Relaxed point defects in TiTa3C4 (Pm-3m)

Each is one defect in a periodic cell, named by the atoms that it adds and removes. Nearby atoms may have rearranged, and its site needn't be the most stable one. Unless it was free, the lattice is the bulk crystal's, which may come from another functional.

Ca in place of one C atom (C35CaTa27Ti9), relaxed in r2SCAN:
72
Lattice="0 -4.4331 -8.8663 -8.8663 0 4.4331 -4.4331 8.8663 0" pbc="T T T"
C -6.664 2.218 -6.651
Ta -4.429 2.217 -6.664
Ta -6.585 4.435 -6.69
Ta -4.487 -2.263 -6.606
C -2.231 -2.217 -6.644
C -4.452 -0.015 -6.638
Ta -2.225 -0.017 -6.616
C -8.899 4.438 -6.592
C -4.43 4.432 -6.648
Ca -10.328 4.414 -4.454
C -4.466 -2.267 -4.432
C -8.908 -2.2 -4.438
Ta -2.14 -2.171 -4.438
Ta -6.778 -1.938 -4.439
Ti -8.907 0.019 -4.43
Ti -4.427 -0.001 -4.427
C -2.234 -0.001 -4.428
C -6.675 0.064 -4.439
Ta -11.213 1.937 -4.417
Ta -6.584 2.176 -4.437
C -4.417 2.189 -4.419
Ta -2.226 2.169 -4.43
C -8.906 2.291 -4.434
C -6.377 4.436 -4.426
Ti -4.418 4.438 -4.39
Ti -8.251 4.463 -4.431
Ta -8.894 2.273 -2.268
C -8.894 4.439 -2.275
Ta -8.909 6.611 -2.267
Ta -8.848 -2.225 -2.244
C -6.671 -2.224 -2.233
C -8.89 0.016 -2.222
Ta -6.671 0.023 -2.194
C -4.442 -0.006 -2.216
Ta -2.233 -0.012 -2.213
C -11.104 2.22 -2.219
C -6.658 2.224 -2.212
Ta -4.442 2.206 -2.201
C -2.237 2.212 -2.217
Ta -6.593 4.445 -2.169
C -4.422 4.424 -2.195
C -6.658 6.653 -2.216
Ta -4.421 6.668 -2.187
Ta -11.183 4.431 -1.944
C -6.674 0.014 -0.065
C -8.853 -2.201 0.003
Ti -8.919 0.004 -0.039
Ti -4.419 -0.009 -0.022
C -2.234 -0.003 -0.003
Ti -0.137 -0.005 -0.009
C -8.887 2.23 -0.01
C -4.452 2.208 0.009
Ta -2.24 2.223 0.017
Ta -6.672 2.256 -0.012
C -6.67 4.437 0.003
Ti -4.497 4.401 0.018
C -2.256 4.368 0.012
Ti -8.846 4.454 0.021
Ta -6.67 6.641 0.005
C -4.47 6.631 0.004
Ta -11.087 6.66 -0.002
C -8.878 6.658 -0.001
C -11.065 4.429 0.058
Ta -6.785 0.017 1.935
C -8.909 0.008 2.204
Ta -8.873 2.208 2.232
C -6.681 2.212 2.22
Ta -11.081 4.42 2.197
Ta -6.684 4.447 2.183
C -8.887 4.452 2.213
C -11.103 6.674 2.237
Ta -8.905 6.709 2.271

Mo in place of one Ti atom (C36MoTa27Ti8), relaxed in r2SCAN:
72
Lattice="0 -4.4331 -8.8663 -8.8663 0 4.4331 -4.4331 8.8663 0" pbc="T T T"
C -2.213 -2.22 -6.653
Ta -2.218 -0.001 -6.653
C -6.646 2.221 -6.653
Ta -4.433 2.22 -6.653
Ta -6.646 4.434 -6.655
Ta -4.432 -2.22 -6.648
C -4.433 0.001 -6.645
C -4.433 4.433 -6.62
C -8.866 -2.187 -4.434
Ta -6.653 -2.22 -4.433
C -4.434 -2.212 -4.434
Ta -2.213 -2.215 -4.434
C 0 -2.217 -4.433
Ti -8.862 -0.001 -4.431
C -6.646 -0.001 -4.433
Ti -4.436 0.003 -4.43
C -2.221 -0.001 -4.432
Ta -11.088 2.22 -4.434
C -8.867 2.208 -4.434
Ta -6.647 2.218 -4.434
C -4.433 2.213 -4.434
Ta -2.217 2.217 -4.433
C -11.053 4.434 -4.433
Ti -8.867 4.431 -4.429
C -6.658 4.434 -4.434
Ti -4.435 4.429 -4.434
Ta -8.867 -2.221 -2.22
C -6.654 -2.22 -2.22
Ta -4.433 -2.217 -2.217
C -8.867 -0.001 -2.208
Ta -6.651 -0.001 -2.219
C -4.432 0 -2.22
Ta -2.214 0 -2.213
C -11.087 2.22 -2.221
Ta -8.867 2.219 -2.218
C -6.65 2.217 -2.217
Ta -4.432 2.214 -2.215
C -2.213 2.213 -2.212
Ta -11.086 4.433 -2.22
C -8.867 4.433 -2.213
Ta -6.649 4.434 -2.214
C -4.432 4.434 -2.225
C -6.646 6.653 -2.213
Ta -4.432 6.655 -2.213
Ti -8.864 0.005 0.001
C -6.641 -0.001 0.001
Ti -4.432 0.002 -0.005
C -2.246 -0.001 0
Mo 0 0 0
C -8.866 2.22 0.001
Ta -6.653 2.215 0.001
C -4.432 2.225 0.001
Ta -2.212 2.213 0.001
C -11.078 4.434 -0.001
Ti -8.863 4.43 -0.003
C -6.653 4.434 0
Ti -4.438 4.434 -0.002
C -2.217 4.433 0
Ta -11.086 6.648 0.001
C -8.865 6.645 0.001
C -4.434 6.62 0.001
Ta -6.646 6.653 0
C -8.867 0 2.187
Ta -6.654 -0.001 2.221
C -4.433 0 2.217
Ta -8.867 2.213 2.22
C -6.653 2.212 2.22
Ta -11.081 4.434 2.22
C -8.867 4.432 2.212
Ta -6.65 4.433 2.217
C -11.086 6.653 2.22
Ta -8.867 6.653 2.215

Mo in place of one Ta atom (C36MoTa26Ti9), relaxed in r2SCAN:
72
Lattice="0 -4.4331 -8.8663 -8.8663 0 4.4331 -4.4331 8.8663 0" pbc="T T T"
Ta -4.451 -2.208 -6.654
Ta -4.442 2.212 -6.656
Ta -6.629 4.453 -6.651
C -2.226 -2.216 -6.648
C -4.424 0.008 -6.645
Ta -2.196 -0.017 -6.649
C -6.648 2.224 -6.643
C -8.863 4.433 -6.648
C -4.429 4.426 -6.648
Ta -2.195 -2.216 -4.453
Ti -8.862 -4.411 -4.411
C -8.865 -2.213 -4.442
Ta -6.664 -2.213 -4.411
C -4.43 -2.215 -4.432
C -11.072 0 -4.429
Ti -8.863 -0.013 -4.414
C -6.652 -0.001 -4.427
Ti -4.429 -0.009 -4.43
C -2.207 -0.001 -4.435
Ta -11.082 2.217 -4.421
C -8.866 2.221 -4.434
Ta -6.646 2.218 -4.432
C -4.426 2.216 -4.429
C -11.086 4.438 -4.429
Ti -8.863 4.446 -4.434
C -6.641 4.438 -4.436
Ti -4.43 4.45 -4.45
Mo -8.864 -2.214 -2.215
C -6.634 -2.213 -2.215
C -8.863 0.011 -2.216
Ta -6.663 -0.016 -2.212
C -4.429 0.004 -2.216
Ta -2.202 0.002 -2.213
C -11.079 2.218 -2.215
Ta -8.85 2.225 -2.208
C -6.644 2.213 -2.221
Ta -4.441 2.222 -2.207
C -2.215 2.216 -2.214
C -8.868 4.429 -2.219
Ta -6.638 4.44 -2.213
C -4.424 4.432 -2.216
Ta -11.096 4.454 -2.215
Ta -8.841 6.645 -2.21
Ta -4.444 6.643 -2.208
C -6.652 6.656 -2.222
Ti -8.863 -0.018 -0.02
C -6.652 -0.003 -0.001
Ti -4.43 0.002 0.001
C -2.207 0.007 0.004
Ta -11.078 2.22 -0.01
C -8.868 2.218 0.008
Ta -6.652 2.222 -0.007
C -4.426 2.216 0
Ta -2.198 2.222 0.02
C -11.086 4.437 -0.001
Ti -8.863 4.445 -0.006
C -6.646 4.435 0.001
Ti -4.429 4.425 0.009
Ta -11.095 6.648 -0.017
Ta -6.64 6.648 0.01
C -13.294 6.65 0.011
C -8.867 6.654 0.002
C -4.425 6.652 -0.006
C -8.863 0.002 2.218
Ta -6.658 0.001 2.216
Ta -8.848 2.227 2.211
C -6.641 2.214 2.224
Ta -11.08 4.435 2.218
C -8.869 4.438 2.218
Ta -6.654 4.43 2.215
Ta -8.851 6.649 2.209
C -11.077 6.655 2.217

Mo in place of one C atom (C35MoTa27Ti9), relaxed in r2SCAN:
72
Lattice="0 -4.4331 -8.8663 -8.8663 0 4.4331 -4.4331 8.8663 0" pbc="T T T"
C -2.232 0.016 -8.837
C -2.232 -2.227 -6.659
C -4.439 -0.024 -6.661
C -6.647 2.224 -6.68
Ta -4.452 2.187 -6.667
Ta -6.59 4.411 -6.728
Ta -4.457 -2.24 -6.649
Ta -2.225 0.007 -6.633
C -4.468 4.423 -6.621
Ta -6.872 -1.871 -4.613
Ti -8.469 4.254 -4.639
C -4.484 -2.281 -4.455
C -8.835 2.186 -4.461
C -8.937 -2.178 -4.45
Ta -2.182 -2.204 -4.442
C -0.003 -2.216 -4.431
Ti -4.432 -0.011 -4.436
C -2.228 -0.032 -4.429
Ti -8.941 0.074 -4.438
C -6.653 0.122 -4.447
Ta -2.219 2.121 -4.364
Ta -11.094 2.188 -4.434
Ta -6.583 2.181 -4.45
C -4.42 2.19 -4.41
C -6.505 4.439 -4.441
Ti -4.465 4.445 -4.341
Mo -10.414 4.933 -3.932
C -6.668 -2.305 -2.302
C -8.923 4.413 -2.277
Ta -8.856 -2.216 -2.234
Ta -4.451 -2.213 -2.219
C -8.881 -0.005 -2.216
Ta -6.66 0.011 -2.216
C -4.442 -0.015 -2.224
Ta -2.222 -0.027 -2.216
C -11.104 2.161 -2.171
Ta -8.87 2.223 -2.228
C -6.656 2.217 -2.222
Ta -4.448 2.179 -2.199
C -2.239 2.215 -2.191
Ta -6.625 4.428 -2.213
C -4.44 4.428 -2.188
C -6.655 6.631 -2.229
Ta -4.423 6.685 -2.189
Ta -11.286 4.25 -1.862
Ti -8.875 -0.022 0
C -6.653 -0.005 -0.004
Ti -4.436 -0.017 -0.014
C -2.201 0.005 -0.022
Ti -0.028 -0.003 -0.017
C -8.877 2.205 -0.017
Ta -6.671 2.205 0.001
C -4.451 2.213 -0.003
Ta -2.227 2.22 -0.002
Ti -8.871 4.442 0.012
C -6.668 4.428 -0.032
Ti -4.444 4.438 -0.01
Ta -11.098 6.65 0.017
C -8.875 6.64 -0.027
Ta -6.647 6.65 -0.023
C -4.426 6.656 -0.001
C -11.075 4.417 0.147
C -4.403 -0.014 2.146
Ta -6.645 4.498 2.132
C -8.867 0.009 2.217
Ta -6.661 -0.012 2.158
Ta -8.895 2.205 2.193
C -6.677 2.254 2.156
C -8.885 4.437 2.196
Ta -11.104 4.453 2.238
Ta -8.863 6.638 2.172
C -11.078 6.661 2.229

Ag in place of one Ti atom (AgC36Ta27Ti8), relaxed in r2SCAN:
72
Lattice="0 -4.4331 -8.8663 -8.8663 0 4.4331 -4.4331 8.8663 0" pbc="T T T"
C -2.214 -2.219 -6.652
Ta -2.219 -0.001 -6.664
C -6.646 2.218 -6.653
Ta -4.427 2.22 -6.659
Ta -6.628 4.432 -6.659
Ta -4.432 -2.231 -6.647
C -4.433 -0.008 -6.645
C -4.43 4.433 -6.513
Ta -6.654 -2.226 -4.439
C -4.426 -2.212 -4.433
Ta -2.202 -2.214 -4.434
C 0 -2.217 -4.433
C -8.866 -2.08 -4.436
C -6.644 0.004 -4.439
Ti -4.438 0.005 -4.428
C -2.221 0 -4.441
Ti -8.86 0.067 -4.423
Ta -11.093 2.238 -4.432
C -8.861 2.231 -4.438
Ta -6.631 2.222 -4.438
C -4.427 2.211 -4.429
Ta -2.217 2.217 -4.433
C -10.946 4.436 -4.433
Ti -8.799 4.423 -4.426
C -6.635 4.438 -4.428
Ti -4.443 4.426 -4.366
Ta -8.865 -2.226 -2.238
C -6.651 -2.22 -2.22
Ta -4.433 -2.217 -2.217
C -8.871 0.005 -2.231
Ta -6.656 -0.005 -2.235
C -4.438 -0.006 -2.222
Ta -2.207 -0.006 -2.213
C -11.086 2.22 -2.218
Ta -8.871 2.235 -2.222
C -6.65 2.217 -2.217
Ta -4.428 2.198 -2.211
C -2.213 2.213 -2.215
Ta -11.092 4.439 -2.22
C -8.862 4.439 -2.211
Ta -6.644 4.438 -2.198
C -4.428 4.428 -2.202
C -6.648 6.653 -2.213
Ta -4.434 6.659 -2.195
Ti -8.856 0.007 -0.067
C -6.664 -0.005 -0.005
Ti -4.5 0.01 -0.007
C -2.353 -0.003 0
Ag 0 0 0
C -8.872 2.222 -0.004
Ta -6.669 2.211 0.005
C -4.438 2.202 0.005
Ta -2.207 2.195 -0.001
C -11.078 4.433 0.008
Ti -8.861 4.428 -0.005
C -6.655 4.429 0.006
Ti -4.44 4.366 -0.01
C -2.217 4.433 0
C -4.433 6.513 0.003
Ta -11.097 6.647 0.001
C -8.874 6.645 0
Ta -6.646 6.659 0.006
C -8.87 0 2.08
Ta -6.671 0.001 2.226
C -4.433 0 2.217
Ta -8.872 2.213 2.226
C -6.653 2.215 2.22
Ta -11.081 4.434 2.231
C -8.866 4.441 2.212
Ta -6.65 4.433 2.217
C -11.085 6.652 2.219
Ta -8.867 6.664 2.214

Ag in place of one Ta atom (AgC36Ta26Ti9), relaxed in r2SCAN:
72
Lattice="0 -4.4331 -8.8663 -8.8663 0 4.4331 -4.4331 8.8663 0" pbc="T T T"
Ta -4.516 -2.202 -6.656
Ta -4.442 2.137 -6.663
C -2.325 -2.223 -6.648
C -4.428 -0.02 -6.64
Ta -2.182 -0.035 -6.65
C -6.648 2.217 -6.636
C -4.429 4.321 -6.643
Ta -6.629 4.462 -6.642
C -8.871 -2.215 -4.541
Ta -2.173 -2.218 -4.457
Ti -4.422 4.447 -4.456
Ti -8.865 -4.406 -4.394
Ta -6.687 -2.212 -4.407
C -4.429 -2.215 -4.432
C -11.068 -0.002 -4.43
Ti -8.871 -0.011 -4.408
C -6.657 0.001 -4.428
Ti -4.429 -0.02 -4.429
C -2.204 -0.001 -4.435
Ta -11.076 2.219 -4.414
C -8.864 2.233 -4.438
Ta -6.646 2.219 -4.432
C -4.429 2.204 -4.426
C -11.089 4.438 -4.429
C -6.635 4.436 -4.436
Ti -8.864 4.457 -4.435
C -4.422 6.652 -4.322
Ag -8.861 -2.215 -2.215
C -6.534 -2.206 -2.216
Ta -6.663 -0.024 -2.221
C -4.422 0.006 -2.215
Ta -2.194 0.003 -2.215
C -8.864 0.116 -2.221
C -11.079 2.218 -2.215
C -6.644 2.219 -2.228
Ta -4.444 2.22 -2.198
C -2.219 2.216 -2.221
Ta -8.851 2.3 -2.2
Ta -6.62 4.447 -2.218
C -4.416 4.428 -2.207
Ta -11.11 4.472 -2.214
C -8.864 4.457 -2.224
Ta -8.777 6.638 -2.208
C -6.62 6.662 -2.216
Ta -4.452 6.639 -2.138
Ti -8.861 -0.024 -0.037
C -6.654 -0.003 -0.004
Ti -4.43 0.002 0.001
C -2.206 0.007 0.006
Ta -11.083 2.219 -0.017
C -8.875 2.226 -0.018
Ta -6.658 2.218 -0.019
C -4.432 2.208 0.002
Ta -2.183 2.213 0.016
C -11.091 4.44 0
C -6.646 4.435 0.001
Ti -4.417 4.406 0.014
Ti -8.875 4.464 -0.012
C -4.418 6.644 0.021
Ta -11.109 6.657 -0.014
C -8.86 6.662 0
Ta -6.635 6.653 0.023
Ta -8.841 2.231 2.141
C -8.863 0.002 2.218
Ta -6.666 0.002 2.217
C -6.673 2.208 2.219
Ta -11.08 4.435 2.218
C -8.876 4.442 2.209
Ta -6.672 4.423 2.221
C -11.074 6.655 2.224
Ta -8.849 6.65 2.2
C -8.871 8.864 2.218

Ag in place of one C atom (AgC35Ta27Ti9), relaxed in r2SCAN:
72
Lattice="0 -4.4331 -8.8663 -8.8663 0 4.4331 -4.4331 8.8663 0" pbc="T T T"
C -6.65 2.221 -6.654
Ta -4.399 2.243 -6.669
Ta -4.467 -2.243 -6.63
C -2.216 -2.221 -6.645
C -4.433 0 -6.65
Ta -2.206 -0.022 -6.616
Ta -6.65 4.433 -6.65
C -4.432 4.431 -6.642
C -8.867 -2.216 -4.433
C -4.429 -2.202 -4.434
Ta -2.204 -2.191 -4.433
Ta -6.644 -1.938 -4.442
Ti -8.866 0 -4.433
Ti -4.398 0.012 -4.44
C -2.215 0 -4.431
C -6.644 0.079 -4.446
Ta -11.089 1.938 -4.424
C -8.866 2.216 -4.434
Ta -6.63 2.202 -4.442
C -4.43 2.214 -4.43
Ta -2.218 2.178 -4.415
Ag -11.083 4.433 -4.433
Ti -8.615 4.446 -4.43
C -6.598 4.443 -4.429
Ti -4.47 4.445 -4.411
C -4.436 6.648 -4.432
Ta -8.824 -2.251 -2.25
C -6.65 -2.216 -2.221
Ta -4.474 -2.235 -2.247
C -8.868 0 -2.216
Ta -6.656 0.027 -2.197
C -4.428 0.003 -2.22
Ta -2.226 -0.011 -2.234
C -11.08 2.208 -2.204
Ta -8.888 2.247 -2.247
C -6.651 2.228 -2.217
Ta -4.433 2.217 -2.217
C -2.215 2.205 -2.216
C -8.862 4.435 -2.208
Ta -6.641 4.445 -2.199
C -4.438 4.43 -2.213
C -6.65 6.65 -2.217
Ta -4.393 6.668 -2.186
Ta -11.077 4.426 -1.939
C -6.655 0.008 -0.077
Ti -8.902 -0.012 -0.019
Ti -4.397 -0.012 -0.022
C -2.269 -0.01 -0.004
Ti -0.251 -0.013 -0.004
C -8.866 2.217 0
C -4.436 2.22 -0.003
Ta -2.237 2.231 0.008
Ta -6.648 2.255 -0.018
Ti -8.831 4.446 0.019
C -6.652 4.433 -0.002
Ti -4.468 4.421 0.007
C -2.222 4.354 0.013
Ta -11.083 6.65 0
Ta -6.662 6.624 0
C -4.437 6.635 0.001
C -8.863 6.651 -0.001
C -11.077 4.425 0.077
Ta -6.656 0.008 1.939
C -8.871 -0.002 2.208
C -4.434 0.002 2.208
Ta -8.845 2.186 2.247
C -6.653 2.225 2.204
Ta -11.076 4.407 2.197
C -8.865 4.433 2.216
Ta -6.66 4.456 2.183
C -11.082 6.649 2.221
Ta -8.908 6.684 2.25

Hf in place of one Ti atom (C36HfTa27Ti8), relaxed in r2SCAN:
72
Lattice="0 -4.4331 -8.8663 -8.8663 0 4.4331 -4.4331 8.8663 0" pbc="T T T"
Ta -4.43 -2.208 -6.648
C -2.217 -2.217 -6.65
C -4.435 -0.002 -6.648
Ta -2.218 -0.003 -6.641
C -6.649 2.217 -6.648
Ta -4.428 2.198 -6.63
Ta -6.671 4.435 -6.631
C -4.433 4.432 -6.605
C -8.865 -2.171 -4.433
Ta -6.631 -2.197 -4.439
C -4.432 -2.215 -4.431
Ta -2.225 -2.215 -4.436
C 0 -2.217 -4.433
Ti -8.866 0.003 -4.433
C -6.649 0.004 -4.432
Ti -4.434 0.001 -4.432
C -2.218 0.002 -4.435
Ta -11.065 2.195 -4.435
C -8.862 2.219 -4.431
Ta -6.655 2.211 -4.437
C -4.435 2.216 -4.429
Ta -2.217 2.217 -4.433
C -11.038 4.433 -4.432
Ti -8.863 4.433 -4.432
C -6.647 4.431 -4.429
Ti -4.434 4.432 -4.43
Ta -8.868 -2.198 -2.195
C -6.65 -2.215 -2.217
Ta -4.433 -2.217 -2.217
C -8.864 0.004 -2.219
Ta -6.644 -0.003 -2.212
C -4.437 0.002 -2.217
Ta -2.237 -0.005 -2.235
C -11.081 2.217 -2.217
Ta -8.87 2.212 -2.211
C -6.65 2.217 -2.217
Ta -4.43 2.222 -2.222
C -2.218 2.216 -2.216
Ta -11.063 4.439 -2.198
C -8.862 4.432 -2.216
Ta -6.655 4.437 -2.222
C -4.435 4.429 -2.214
C -6.649 6.648 -2.216
Ta -4.431 6.631 -2.238
Ti -8.866 0.001 -0.003
C -6.653 0.002 -0.004
Ti -4.436 0.001 -0.001
C -2.262 0 -0.001
Hf 0 0 0
C -8.865 2.217 -0.004
Ta -6.645 2.222 0.003
C -4.438 2.214 -0.002
Ta -2.235 2.238 0.002
C -11.082 4.431 0.002
Ti -8.865 4.432 -0.001
C -6.65 4.429 -0.002
Ti -4.434 4.43 -0.001
C -2.217 4.433 0
Ta -11.074 6.648 0.003
C -8.868 6.648 -0.002
Ta -6.668 6.63 0.005
C -4.434 6.605 0
C -8.866 0.001 2.171
Ta -6.628 -0.002 2.198
C -4.433 0 2.217
Ta -8.872 2.235 2.197
C -6.65 2.216 2.215
Ta -11.081 4.436 2.208
C -8.864 4.435 2.215
Ta -6.65 4.433 2.217
C -11.083 6.65 2.217
Ta -8.869 6.641 2.215

Hf in place of one Ta atom (C36HfTa26Ti9), relaxed in r2SCAN:
72
Lattice="0 -4.4331 -8.8663 -8.8663 0 4.4331 -4.4331 8.8663 0" pbc="T T T"
C -4.431 -4.431 -6.649
Ta -4.441 -2.215 -6.647
C -2.241 -2.216 -6.649
Ta -6.648 0.003 -6.648
C -4.433 -0.008 -6.648
Ta -2.216 0.007 -6.648
C -6.646 2.215 -6.648
Ta -4.427 2.203 -6.648
Ta -6.65 4.428 -6.646
C -4.43 4.402 -6.647
C -8.864 -2.214 -4.465
Ta -6.644 -2.215 -4.438
C -4.43 -2.215 -4.432
Ta -2.215 -2.214 -4.426
C -11.081 0.003 -4.433
Ti -8.865 0.007 -4.437
C -6.645 0.004 -4.434
Ti -4.43 0.002 -4.432
C -2.215 0.003 -4.43
Ta -11.077 2.219 -4.435
C -8.862 2.221 -4.433
Ta -6.646 2.218 -4.432
C -4.431 2.217 -4.431
Ta -2.216 2.217 -4.429
C -11.077 4.434 -4.434
Ti -8.863 4.435 -4.432
C -6.648 4.433 -4.43
Ti -4.428 4.43 -4.427
C -4.429 6.651 -4.399
Hf -8.863 -2.215 -2.215
C -6.618 -2.214 -2.215
C -8.862 0.035 -2.217
Ta -6.642 0.009 -2.218
C -4.428 0.001 -2.215
Ta -2.215 0.004 -2.216
C -11.079 2.219 -2.215
Ta -8.866 2.234 -2.216
C -6.647 2.222 -2.215
Ta -4.428 2.219 -2.216
C -2.213 2.219 -2.217
Ta -11.076 4.43 -2.215
C -8.86 4.445 -2.216
Ta -6.644 4.434 -2.216
C -4.429 4.434 -2.213
Ta -8.852 6.652 -2.217
C -6.636 6.652 -2.212
Ta -4.427 6.652 -2.201
Ti -8.863 0.008 0.005
C -6.644 0.004 0.002
Ti -4.43 0.002 0.001
C -2.215 0 0
C -8.863 2.221 -0.007
Ta -6.646 2.217 0.001
C -4.432 2.217 0.002
Ta -2.217 2.216 -0.005
C -11.078 4.434 0.003
Ti -8.865 4.436 0.001
C -6.646 4.435 0.001
Ti -4.428 4.434 0.002
C -4.43 6.649 0.01
Ta -11.075 6.655 0.007
C -8.861 6.653 0
Ta -6.646 6.653 0.002
C -8.863 0.002 2.218
Ta -6.645 0 2.218
Ta -8.865 2.219 2.203
C -6.656 2.218 2.214
Ta -11.08 4.435 2.218
C -8.863 4.436 2.216
C -11.08 6.651 2.22
Ta -8.865 6.651 2.219
Ti -13.296 8.863 4.43

Hf in place of one C atom (C35HfTa27Ti9), relaxed in r2SCAN:
72
Lattice="0 -4.4331 -8.8663 -8.8663 0 4.4331 -4.4331 8.8663 0" pbc="T T T"
C -2.243 -0.006 -8.845
C -2.234 -2.222 -6.652
C -4.444 -0.023 -6.654
C -6.649 2.22 -6.673
Ta -4.451 2.192 -6.666
Ta -6.597 4.414 -6.731
Ta -4.466 -2.254 -6.632
Ta -2.229 0.009 -6.635
C -4.47 4.424 -6.635
Ta -6.885 -1.845 -4.564
Ti -8.36 4.276 -4.61
C -8.855 2.2 -4.458
C -4.468 -2.266 -4.443
C -8.943 -2.182 -4.45
Ta -2.168 -2.188 -4.439
Ti -4.432 -0.007 -4.43
C -2.233 -0.024 -4.429
Ti -8.93 0.066 -4.44
C -6.656 0.131 -4.446
Ta -11.134 2.112 -4.446
Ta -2.218 2.133 -4.383
Ta -6.586 2.177 -4.439
C -4.421 2.19 -4.41
C -6.455 4.445 -4.435
Ti -4.453 4.442 -4.344
Hf -10.334 4.858 -4.026
C -6.659 -2.317 -2.314
C -8.911 4.426 -2.266
Ta -8.866 -2.218 -2.243
Ta -4.431 -2.184 -2.196
C -8.886 0.004 -2.222
Ta -6.667 0.015 -2.212
C -4.442 -0.009 -2.218
Ta -2.218 -0.023 -2.208
C -11.11 2.181 -2.185
Ta -8.888 2.241 -2.246
C -6.661 2.221 -2.215
Ta -4.445 2.173 -2.194
C -2.24 2.213 -2.2
Ta -6.616 4.431 -2.192
C -4.439 4.423 -2.185
C -6.655 6.634 -2.229
Ta -4.432 6.678 -2.194
Ta -11.29 4.296 -1.847
C -8.865 -2.214 -0.003
Ti -8.882 -0.014 -0.017
C -6.662 -0.006 -0.026
Ti -4.441 -0.01 -0.014
C -2.205 0.004 -0.019
Ti -0.033 -0.006 -0.02
C -8.881 2.21 -0.015
Ta -6.676 2.212 0.002
C -4.456 2.212 0.008
Ta -2.233 2.218 0.003
Ti -8.86 4.441 0.011
C -6.671 4.428 -0.023
Ti -4.461 4.423 -0.002
Ta -11.099 6.645 0.008
C -8.875 6.646 -0.019
C -4.438 6.644 -0.002
Ta -6.642 6.651 -0.021
C -11.073 4.417 0.143
Ta -6.7 -0.029 2.082
Ta -6.652 4.485 2.145
C -8.877 0.005 2.206
C -4.422 -0.012 2.168
Ta -8.898 2.203 2.202
C -6.685 2.239 2.182
Ta -11.1 4.444 2.226
C -8.887 4.44 2.203
Ta -8.867 6.649 2.181
C -11.087 6.651 2.218

V in place of one Ti atom (C36Ta27Ti8V, net moment 0.9 μB), relaxed in r2SCAN:
72
Lattice="0 -4.4331 -8.8663 -8.8663 0 4.4331 -4.4331 8.8663 0" pbc="T T T"
Ta -2.214 0.002 -6.655
C -6.645 2.22 -6.65
Ta -4.43 2.228 -6.658
Ta -6.635 4.434 -6.659
C -4.429 4.435 -6.653
C -4.43 -4.431 -6.649
Ta -4.43 -2.221 -6.648
C -2.212 -2.216 -6.65
Ta -6.647 0.002 -6.649
C -4.429 0.003 -6.648
V -8.863 -4.431 -4.431
C -8.863 -2.219 -4.432
Ta -6.655 -2.224 -4.431
C -4.431 -2.214 -4.433
Ta -2.207 -2.214 -4.431
C -11.079 0.002 -4.432
Ti -8.86 0.009 -4.428
C -6.645 0 -4.433
Ti -4.432 0.004 -4.43
C -2.214 0.001 -4.431
Ta -11.089 2.23 -4.431
C -8.865 2.215 -4.433
Ta -6.641 2.222 -4.431
C -4.429 2.218 -4.434
C -11.083 4.436 -4.432
Ti -8.856 4.432 -4.429
C -6.649 4.437 -4.434
Ti -4.433 4.432 -4.425
Ta -8.862 -2.225 -2.227
C -6.647 -2.217 -2.216
Ta -4.429 -2.215 -2.216
C -8.864 0 -2.212
Ta -6.649 0.003 -2.22
C -4.428 0.001 -2.216
Ta -2.204 0.003 -2.206
C -11.081 2.219 -2.216
Ta -8.863 2.224 -2.219
C -6.646 2.219 -2.215
Ta -4.43 2.213 -2.212
C -2.211 2.217 -2.214
Ta -11.088 4.434 -2.224
C -8.865 4.436 -2.215
Ta -6.643 4.434 -2.21
C -4.428 4.437 -2.218
C -6.645 6.654 -2.214
Ta -4.43 6.662 -2.204
C -8.863 -2.215 0.001
Ti -8.859 0.005 -0.006
C -6.643 0 0.003
Ti -4.436 0.005 -0.002
C -2.208 0.001 0.001
Ta -11.079 2.219 0.001
C -8.864 2.219 0.003
Ta -6.651 2.216 0.001
C -4.428 2.222 0.003
Ta -2.203 2.208 0.001
C -11.079 4.436 0
Ti -8.861 4.433 -0.001
C -6.647 4.437 0.002
Ti -4.433 4.428 -0.002
Ta -11.086 6.651 0.001
C -8.862 6.651 0.002
Ta -6.638 6.66 0
C -4.43 6.657 0.002
C -8.863 0.002 2.223
Ta -6.657 0.003 2.228
Ta -8.862 2.209 2.228
C -6.647 2.217 2.22
Ta -11.079 4.434 2.224
C -8.864 4.434 2.217
C -11.081 6.653 2.219
Ta -8.863 6.658 2.218
